Relaxed structures: Fm-3m NaF(100) on Fm-3m Rb2PtCl6(100)

9 cells of NaF(100) on 2 of Rb2PtCl6(100), with [01-1] along [001]; the film is strained by +2.0% and +2.0% in the plane and −0.5% along its normal. The learned potential PET-MAD placed the film on the substrate, for up to three pairs of terminations. DFT then relaxed up to 6 Å on each side of the interface, with the rest of the substrate held and the rest of the film rigid, and the same atoms of each slab alone.

The interface (48 Cl, 72 F, 72 Na, 8 Pt and 16 Rb atoms), relaxed in r2SCAN+rVV10:
216
Lattice="6.9548 6.9548 0 -6.9548 6.9548 0 0 0 51.2" pbc="T T F"
Cl 3.47 3.472 6.629
Cl 3.47 10.427 6.629
Rb -3.486 6.951 6.948
Rb 3.469 6.951 6.948
Cl -1.814 1.831 9.005
Cl 1.82 1.824 9.016
Cl -1.819 5.121 9.006
Cl 1.814 5.113 9.01
Cl -1.814 8.786 9.005
Cl 1.82 8.779 9.016
Pt -3.476 10.428 8.985
Pt 3.479 10.428 8.985
Cl -1.819 12.076 9.006
Cl 1.814 12.068 9.01
Cl -3.473 3.474 11.315
Cl -3.473 10.429 11.315
Rb 0.003 3.474 11.468
Rb -3.476 6.95 11.526
Rb 3.479 6.95 11.526
Rb 0.003 10.429 11.468
Cl 0 6.952 11.642
Cl 0 13.907 11.642
Pt 0 0 13.977
Cl -1.65 1.65 13.977
Cl 1.65 1.65 13.977
Cl -5.305 5.305 13.977
Cl -1.65 5.305 13.977
Cl 1.65 5.305 13.977
Cl 5.305 5.305 13.977
Pt 0 6.955 13.977
Cl -1.65 8.604 13.977
Cl 1.65 8.604 13.977
Cl 0 0 16.31
Cl 0 6.955 16.31
Rb 0 3.477 16.436
Rb -3.477 6.955 16.436
Rb 3.477 6.955 16.436
Rb 0 10.432 16.436
Cl -3.477 3.477 16.562
Cl 3.477 3.477 16.562
Cl -1.828 1.828 18.895
Cl 1.828 1.828 18.895
Pt -3.477 3.477 18.895
Pt 3.477 3.477 18.895
Cl -5.127 5.127 18.895
Cl -1.828 5.127 18.895
Cl 1.828 5.127 18.895
Cl 5.127 5.127 18.895
Cl -1.828 8.783 18.895
Cl 1.828 8.783 18.895
Cl -3.476 3.488 21.226
Cl -3.476 10.422 21.226
Rb 0 3.478 21.325
Rb 3.482 6.955 21.34
Rb 0 10.434 21.324
Rb -3.476 6.956 21.409
Cl -6.888 6.957 21.475
Cl -0.071 6.956 21.474
Cl 1.669 5.302 23.712
Cl 5.299 5.301 23.727
Cl 1.668 8.611 23.711
Cl 5.296 8.609 23.727
Cl -5.303 5.32 23.849
Pt 0.026 6.956 23.8
Pt 6.941 6.957 23.803
Cl -5.306 8.596 23.849
Cl -1.637 5.318 23.859
Cl -1.637 8.595 23.859
Rb 0.015 3.482 25.914
Rb 0.021 10.43 25.912
Cl 0.235 6.957 26.126
Cl 6.758 6.956 26.131
F 1.177 2.392 28.571
Na -3.427 4.629 28.626
F -1.073 4.553 28.57
Na -5.733 6.95 28.566
Na -1.12 6.951 28.575
Na 3.531 6.95 28.645
Na -3.426 9.271 28.627
F -1.073 9.348 28.573
F 1.176 11.509 28.569
F 3.532 4.629 28.684
F -3.426 6.95 28.671
F 3.532 9.271 28.683
Na -1.142 2.237 28.764
Na 1.249 4.707 28.759
F 1.234 6.95 28.833
F 5.827 6.95 28.841
Na 1.248 9.193 28.758
Na -1.143 11.663 28.765
Na 1.217 2.307 30.914
F -3.423 4.627 30.912
Na -1.108 4.638 30.914
F -5.733 6.95 30.908
Na -3.424 6.95 30.921
F -1.113 6.95 30.909
F -3.423 9.273 30.913
Na -1.108 9.263 30.915
Na 1.217 11.593 30.913
F -1.1 2.327 30.981
F 1.209 4.619 30.978
Na 3.532 4.638 30.958
Na 1.213 6.95 31.016
F 3.532 6.95 30.973
Na 5.852 6.95 31.02
F 1.209 9.282 30.978
Na 3.532 9.262 30.957
F -1.1 11.573 30.982
Na -1.099 2.324 33.233
F 1.22 2.306 33.212
Na -3.422 4.634 33.208
F -1.108 4.64 33.212
Na 1.211 4.622 33.232
F 3.533 4.63 33.227
Na -5.732 6.95 33.212
F -3.422 6.951 33.208
Na -1.111 6.951 33.212
F 1.209 6.95 33.246
Na 3.533 6.95 33.236
F 5.857 6.95 33.248
Na -3.422 9.267 33.209
F -1.108 9.261 33.213
Na 1.211 9.278 33.232
F 3.533 9.271 33.227
Na -1.099 11.577 33.233
F 1.22 11.595 33.212
F -1.103 2.314 35.498
Na 1.215 2.314 35.498
F -3.421 4.632 35.498
Na -1.103 4.632 35.498
F 1.215 4.632 35.498
Na 3.534 4.632 35.498
F -5.739 6.951 35.498
Na -3.421 6.951 35.498
F -1.103 6.951 35.498
Na 1.215 6.951 35.498
F 3.534 6.951 35.498
Na 5.852 6.951 35.498
F -3.421 9.269 35.498
Na -1.103 9.269 35.498
F 1.215 9.269 35.498
Na 3.534 9.269 35.498
F -1.103 11.587 35.498
Na 1.215 11.587 35.498
Na -1.103 2.314 37.76
F 1.215 2.314 37.76
Na -3.421 4.632 37.76
F -1.103 4.632 37.76
Na 1.215 4.632 37.76
F 3.534 4.632 37.76
Na -5.739 6.951 37.76
F -3.421 6.951 37.76
Na -1.103 6.951 37.76
F 1.215 6.951 37.76
Na 3.534 6.951 37.76
F 5.852 6.951 37.76
Na -3.421 9.269 37.76
F -1.103 9.269 37.76
Na 1.215 9.269 37.76
F 3.534 9.269 37.76
Na -1.103 11.587 37.76
F 1.215 11.587 37.76
F -1.103 2.314 40.022
Na 1.215 2.314 40.022
F -3.421 4.632 40.022
Na -1.103 4.632 40.022
F 1.215 4.632 40.022
Na 3.534 4.632 40.022
F -5.739 6.951 40.022
Na -3.421 6.951 40.022
F -1.103 6.951 40.022
Na 1.215 6.951 40.022
F 3.534 6.951 40.022
Na 5.852 6.951 40.022
F -3.421 9.269 40.022
Na -1.103 9.269 40.022
F 1.215 9.269 40.022
Na 3.534 9.269 40.022
F -1.103 11.587 40.022
Na 1.215 11.587 40.022
Na -1.097 2.318 42.301
F 1.221 2.317 42.297
Na -3.415 4.636 42.301
F -1.097 4.636 42.297
Na 1.221 4.636 42.301
F 3.539 4.636 42.297
Na -5.734 6.954 42.301
F -3.415 6.954 42.297
Na -1.097 6.954 42.301
F 1.221 6.954 42.297
Na 3.54 6.954 42.301
F 5.858 6.954 42.297
Na -3.415 9.273 42.301
F -1.097 9.272 42.297
Na 1.221 9.273 42.301
F 3.539 9.272 42.297
Na -1.097 11.591 42.301
F 1.221 11.591 42.297
F -1.103 2.314 44.594
Na 1.215 2.313 44.562
F -3.421 4.632 44.594
Na -1.103 4.631 44.562
F 1.216 4.632 44.594
Na 3.533 4.631 44.562
Na -3.421 6.95 44.562
Na 1.215 6.95 44.562
Na 5.852 6.95 44.562
F -5.739 6.95 44.594
F -1.102 6.95 44.594
F 3.534 6.95 44.594
F -3.421 9.268 44.594
Na -1.103 9.268 44.562
F 1.216 9.268 44.594
Na 3.533 9.268 44.562
F -1.103 11.587 44.594
Na 1.215 11.586 44.562

The strained slab of Fm-3m NaF(100) alone (72 F and 72 Na atoms), relaxed in r2SCAN+rVV10:
144
Lattice="6.9548 6.9548 0 -6.9548 6.9548 0 0 0 30.24" pbc="T T F"
Na -1.099 2.313 7.181
F 1.219 2.314 7.164
Na -3.418 4.633 7.181
F -1.1 4.632 7.165
Na 1.217 4.634 7.18
F 3.536 4.632 7.164
Na -5.736 6.951 7.182
F -3.418 6.951 7.165
Na -1.101 6.951 7.182
F 1.217 6.951 7.162
Na 3.536 6.951 7.179
F 5.856 6.951 7.162
Na -3.418 9.268 7.182
F -1.1 9.27 7.165
Na 1.218 9.268 7.181
F 3.537 9.27 7.164
Na -1.1 11.589 7.18
F 1.219 11.587 7.165
F -1.1 2.314 9.449
Na 1.219 2.315 9.445
F -3.418 4.633 9.45
Na -1.101 4.633 9.445
F 1.219 4.634 9.449
Na 3.537 4.631 9.444
F -5.736 6.951 9.45
Na -3.418 6.951 9.447
F -1.1 6.951 9.45
Na 1.218 6.951 9.447
F 3.537 6.951 9.448
Na 5.855 6.95 9.448
F -3.418 9.269 9.45
Na -1.1 9.269 9.445
F 1.218 9.268 9.449
Na 3.537 9.27 9.444
F -1.1 11.589 9.449
Na 1.219 11.587 9.445
Na -1.1 2.316 11.725
F 1.219 2.316 11.723
Na -3.419 4.634 11.723
F -1.1 4.633 11.723
Na 1.219 4.633 11.724
F 3.537 4.634 11.723
Na -5.736 6.952 11.724
F -3.418 6.952 11.724
Na -1.1 6.952 11.724
F 1.219 6.952 11.724
Na 3.536 6.952 11.723
F 5.855 6.952 11.724
Na -3.418 9.271 11.724
F -1.099 9.271 11.723
Na 1.218 9.271 11.724
F 3.537 9.27 11.723
Na -1.1 11.589 11.724
F 1.218 11.589 11.723
F -1.099 2.316 13.999
Na 1.219 2.316 13.999
F -3.417 4.634 13.999
Na -1.099 4.634 13.999
F 1.219 4.634 13.999
Na 3.538 4.634 13.999
F -5.736 6.952 13.999
Na -3.417 6.952 13.999
F -1.099 6.952 13.999
Na 1.219 6.952 13.999
F 3.538 6.952 13.999
Na 5.856 6.952 13.999
F -3.417 9.271 13.999
Na -1.099 9.271 13.999
F 1.219 9.271 13.999
Na 3.538 9.271 13.999
F -1.099 11.589 13.999
Na 1.219 11.589 13.999
Na -1.099 2.316 16.261
F 1.219 2.316 16.261
Na -3.417 4.634 16.261
F -1.099 4.634 16.261
Na 1.219 4.634 16.261
F 3.538 4.634 16.261
Na -5.736 6.952 16.261
F -3.417 6.952 16.261
Na -1.099 6.952 16.261
F 1.219 6.952 16.261
Na 3.538 6.952 16.261
F 5.856 6.952 16.261
Na -3.417 9.271 16.261
F -1.099 9.271 16.261
Na 1.219 9.271 16.261
F 3.538 9.271 16.261
Na -1.099 11.589 16.261
F 1.219 11.589 16.261
F -1.099 2.316 18.523
Na 1.219 2.316 18.523
F -3.417 4.634 18.523
Na -1.099 4.634 18.523
F 1.219 4.634 18.523
Na 3.538 4.634 18.523
F -5.736 6.952 18.523
Na -3.417 6.952 18.523
F -1.099 6.952 18.523
Na 1.219 6.952 18.523
F 3.538 6.952 18.523
Na 5.856 6.952 18.523
F -3.417 9.271 18.523
Na -1.099 9.271 18.523
F 1.219 9.271 18.523
Na 3.538 9.271 18.523
F -1.099 11.589 18.523
Na 1.219 11.589 18.523
Na -1.093 2.32 20.802
F 1.225 2.319 20.798
Na -3.411 4.638 20.802
F -1.093 4.638 20.798
Na 1.225 4.638 20.802
F 3.543 4.638 20.798
Na -5.729 6.956 20.802
F -3.412 6.956 20.798
Na -1.093 6.956 20.802
F 1.225 6.956 20.798
Na 3.544 6.956 20.802
F 5.862 6.956 20.798
Na -3.411 9.275 20.802
F -1.093 9.274 20.798
Na 1.225 9.274 20.802
F 3.543 9.274 20.798
Na -1.093 11.593 20.802
F 1.225 11.592 20.798
F -1.099 2.315 23.095
Na 1.219 2.315 23.064
F -3.417 4.634 23.095
Na -1.099 4.633 23.064
F 1.22 4.634 23.095
Na 3.537 4.633 23.064
F -5.735 6.952 23.095
Na -3.417 6.952 23.064
F -1.098 6.952 23.095
Na 1.219 6.952 23.064
F 3.538 6.952 23.095
Na 5.856 6.952 23.064
F -3.417 9.27 23.095
Na -1.099 9.27 23.064
F 1.22 9.27 23.095
Na 3.537 9.27 23.064
F -1.098 11.589 23.095
Na 1.219 11.588 23.064
